Relaxed crystal structures

ScZr2B6 (P6/mmm), relaxed in r2SCAN:
{"group": "P6/mmm", "cell": {"a": 5.472, "c": 3.538}, "sites": [["Sc", "1a", 0, 0, 0], ["Zr", "2c", "1/3", "2/3", 0], ["B", "6k", 0.3321, 0, 0.5]]}

Sc2Zr5B12N (R-3m), relaxed in r2SCAN:
{"group": "R-3m", "cell": {"a": 3.162, "c": 71.807}, "sites": [["Zr", "3a", 0, 0, 0], ["Zr", "6c", 0, 0, 0.0495], ["Zr", "6c", 0, 0, 0.0988], ["Sc", "6c", 0, 0, 0.149], ["B", "6c", 0, 0, 0.3581], ["B", "6c", 0, 0, 0.3086], ["B", "6c", 0, 0, 0.4075], ["B", "6c", 0, 0, 0.2591], ["B", "6c", 0, 0, 0.4567], ["B", "6c", 0, 0, 0.2095], ["N", "3b", 0, 0, 0.5]]}

ScZr3Ru4 (Im-3m), relaxed in r2SCAN:
{"group": "Im-3m", "cell": {"a": 6.49}, "sites": [["Sc", "2a", 0, 0, 0], ["Zr", "6b", 0, 0.5, 0.5], ["Ru", "8c", 0.25, 0.25, 0.25]]}

ScZr3Ru4 (R-3m), relaxed in r2SCAN:
{"group": "R-3m", "cell": {"a": 4.589, "c": 22.482}, "sites": [["Sc", "3a", 0, 0, 0], ["Zr", "3b", 0, 0, 0.5], ["Zr", "6c", 0, 0, 0.2518], ["Ru", "6c", 0, 0, 0.1258], ["Ru", "6c", 0, 0, 0.3759]]}

ScZr3Ru4 (Pmm2), relaxed in r2SCAN:
{"group": "Pmm2", "cell": {"a": 3.216, "b": 4.493, "c": 9.755}, "sites": [["Sc", "1a", 0, 0, 0.36], ["Zr", "1b", 0, 0.5, 0.6404], ["Zr", "1c", 0.5, 0, 0.8569], ["Zr", "1d", 0.5, 0.5, 0.143], ["Ru", "1a", 0, 0, 0.0906], ["Ru", "1b", 0, 0.5, 0.9072], ["Ru", "1c", 0.5, 0, 0.593], ["Ru", "1d", 0.5, 0.5, 0.4065]]}
